Relaxed structures: V4Pd

Films of V4Pd with (100) faces were cut to different thicknesses. Each has the bulk's composition, and bare surfaces. The in-plane lattice was held at the bulk's, and all atoms relaxed.

V4Pd (Fmmm), relaxed in PBEsol:
{"group": "Fmmm", "cell": {"a": 3.062, "b": 4.244, "c": 20.426}, "sites": [["Pd", "4a", 0, 0, 0], ["V", "8i", 0, 0, 0.2001], ["V", "8i", 0, 0, 0.3958]]}

The (100) surface of V4Pd (Fmmm), 6.1 Å film, spin-polarized, relaxed in PBEsol:
20
Lattice="4.2438 0 0 -2.1219 10.2132 0 0 0 17.5936" pbc="T T F"
Pd 2.122 0 6.326
V 0 2.183 6.636
V 2.122 8.03 6.636
V 2.122 4.006 6.666
V 0 6.207 6.666
Pd 0 0 7.91
V 2.122 2.034 8.012
V 0 8.179 8.012
V 0 4.093 8.067
V 2.122 6.12 8.067
V 2.122 4.093 9.527
V 0 6.12 9.527
V 0 2.034 9.582
V 2.122 8.179 9.582
Pd 2.122 0 9.683
V 0 4.006 10.928
V 2.122 6.207 10.928
V 2.122 2.183 10.958
V 0 8.03 10.958
Pd 0 0 11.268

The (100) surface of V4Pd (Fmmm), 6.1 Å film, spin-polarized, relaxed in r2SCAN (doubtful):
20
Lattice="4.2778 0 0 -2.1389 10.2349 0 0 0 17.5936" pbc="T T F"
Pd 2.139 0 6.238
V 0 2.239 6.528
V 2.139 7.996 6.528
V 2.139 4.245 6.578
V 0 5.99 6.578
Pd 0 0 7.834
V 2.139 1.967 8.013
V 0 8.267 8.013
V 0 4.059 8.07
V 2.139 6.176 8.07
V 2.139 4.059 9.524
V 0 6.176 9.524
V 0 1.967 9.581
V 2.139 8.267 9.581
Pd 2.139 0 9.759
V 0 4.245 11.015
V 2.139 5.99 11.015
V 2.139 2.239 11.066
V 0 7.996 11.066
Pd 0 0 11.356

The (100) surface of V4Pd (Fmmm), 7.7 Å film, relaxed in PBEsol:
25
Lattice="4.2438 0 0 -2.1219 10.2132 0 0 0 19.1248" pbc="T T F"
Pd 2.122 0 6.272
V 0 2.143 6.673
V 2.122 8.07 6.673
V 2.122 4.026 6.763
V 0 6.187 6.763
Pd 0 0 7.876
V 2.122 2.019 7.966
V 0 8.194 7.966
V 0 4.07 8.082
V 2.122 6.144 8.082
Pd 2.122 0 9.562
V 0 2.024 9.562
V 2.122 4.074 9.562
V 0 6.14 9.562
V 2.122 8.189 9.562
V 0 4.07 11.043
V 2.122 6.144 11.043
Pd 0 0 11.249
V 2.122 2.019 11.159
V 0 8.194 11.159
V 2.122 4.026 12.362
V 0 6.187 12.362
V 0 2.143 12.452
V 2.122 8.07 12.452
Pd 2.122 0 12.853

The (100) surface of V4Pd (Fmmm), 7.7 Å film, relaxed in r2SCAN:
25
Lattice="4.2778 0 0 -2.1389 10.2349 0 0 0 19.1248" pbc="T T F"
Pd 2.139 0 6.241
V 0 2.156 6.653
V 2.139 4.034 6.731
V 0 6.201 6.731
V 2.139 8.079 6.653
Pd 0 0 7.862
V 2.139 2.027 7.949
V 0 8.208 7.949
V 0 4.08 8.07
V 2.139 6.155 8.07
Pd 2.139 0 9.562
V 0 2.033 9.562
V 2.139 4.079 9.562
V 0 6.156 9.562
V 2.139 8.202 9.562
V 0 4.08 11.055
V 2.139 6.155 11.055
V 2.139 2.027 11.176
V 0 8.208 11.176
Pd 0 0 11.263
V 2.139 4.034 12.394
V 0 6.201 12.394
V 0 2.156 12.472
V 2.139 8.079 12.472
Pd 2.139 0 12.884

The (100) surface of V4Pd (Fmmm), 9.2 Å film, relaxed in PBEsol:
30
Lattice="4.2438 0 0 -2.1219 10.2132 0 0 0 20.6561" pbc="T T F"
Pd 2.122 0 6.278
V 0 2.175 6.656
V 2.122 4.045 6.73
V 0 6.168 6.73
V 2.122 8.038 6.656
Pd 0 0 7.866
V 2.122 2.051 7.97
V 0 8.162 7.97
V 0 4.09 8.089
V 2.122 6.123 8.089
Pd 2.122 0 9.538
V 0 2.056 9.52
V 2.122 8.158 9.52
V 2.122 4.064 9.562
V 0 6.149 9.562
Pd 0 0 11.118
V 2.122 2.056 11.136
V 0 4.064 11.094
V 2.122 6.149 11.094
V 0 8.158 11.136
V 2.122 4.09 12.567
V 0 6.123 12.567
V 0 2.051 12.686
V 2.122 8.162 12.686
Pd 2.122 0 12.79
V 0 4.045 13.926
V 2.122 6.168 13.926
V 2.122 2.175 14
V 0 8.038 14
Pd 0 0 14.379

The (100) surface of V4Pd (Fmmm), 9.2 Å film, relaxed in r2SCAN:
30
Lattice="4.2778 0 0 -2.1389 10.2349 0 0 0 20.6561" pbc="T T F"
Pd 2.139 0 6.237
V 0 2.183 6.63
V 2.139 8.052 6.63
V 2.139 4.053 6.689
V 0 6.182 6.689
Pd 0 0 7.844
V 2.139 2.061 7.946
V 0 8.174 7.946
V 0 4.1 8.065
V 2.139 6.135 8.065
Pd 2.139 0 9.533
V 0 2.066 9.51
V 2.139 8.169 9.51
V 2.139 4.074 9.555
V 0 6.161 9.555
Pd 0 0 11.123
V 2.139 2.066 11.146
V 0 4.074 11.101
V 2.139 6.161 11.101
V 0 8.169 11.146
V 2.139 4.1 12.591
V 0 6.135 12.591
V 0 2.061 12.71
V 2.139 8.174 12.71
Pd 2.139 0 12.812
V 2.139 2.183 14.026
V 0 4.053 13.967
V 2.139 6.182 13.967
V 0 8.052 14.026
Pd 0 0 14.419

The (100) surface of V4Pd (Fmmm), 10.7 Å film, relaxed in PBEsol:
35
Lattice="4.2438 0 0 -2.1219 10.2132 0 0 0 22.1873" pbc="T T F"
Pd 2.122 0 6.268
V 0 2.168 6.653
V 2.122 4.043 6.712
V 0 6.17 6.712
V 2.122 8.045 6.653
Pd 0 0 7.856
V 2.122 2.057 7.959
V 0 8.157 7.959
V 0 4.088 8.09
V 2.122 6.125 8.09
Pd 2.122 0 9.526
V 0 2.077 9.533
V 2.122 8.136 9.533
V 2.122 4.082 9.566
V 0 6.131 9.566
Pd 0 0 11.094
V 2.122 2.091 11.094
V 0 4.054 11.094
V 2.122 6.159 11.094
V 0 8.123 11.094
V 2.122 4.082 12.621
V 0 6.131 12.621
Pd 2.122 0 12.661
V 0 2.077 12.654
V 2.122 8.136 12.654
V 0 4.088 14.098
V 2.122 6.125 14.098
V 2.122 2.057 14.228
V 0 8.157 14.228
Pd 0 0 14.331
V 0 2.168 15.534
V 2.122 4.043 15.476
V 0 6.17 15.476
V 2.122 8.045 15.534
Pd 2.122 0 15.919

The (100) surface of V4Pd (Fmmm), 10.7 Å film, relaxed in r2SCAN:
35
Lattice="4.2778 0 0 -2.1389 10.2349 0 0 0 22.1873" pbc="T T F"
Pd 2.139 0 6.215
V 0 2.177 6.613
V 2.139 8.058 6.613
V 2.139 4.046 6.66
V 0 6.189 6.66
Pd 0 0 7.823
V 2.139 2.065 7.925
V 0 8.169 7.925
V 0 4.094 8.054
V 2.139 6.141 8.054
Pd 2.139 0 9.513
V 0 2.085 9.512
V 2.139 4.088 9.543
V 0 6.147 9.543
V 2.139 8.15 9.512
Pd 0 0 11.094
V 2.139 2.106 11.094
V 0 4.053 11.094
V 2.139 6.182 11.094
V 0 8.129 11.094
V 2.139 4.088 12.644
V 0 6.147 12.644
Pd 2.139 0 12.674
V 0 2.085 12.675
V 2.139 8.15 12.675
V 0 4.094 14.133
V 2.139 6.141 14.133
V 2.139 2.065 14.262
V 0 8.169 14.262
Pd 0 0 14.364
V 2.139 4.046 15.527
V 0 6.189 15.527
V 0 2.177 15.574
V 2.139 8.058 15.574
Pd 2.139 0 15.972
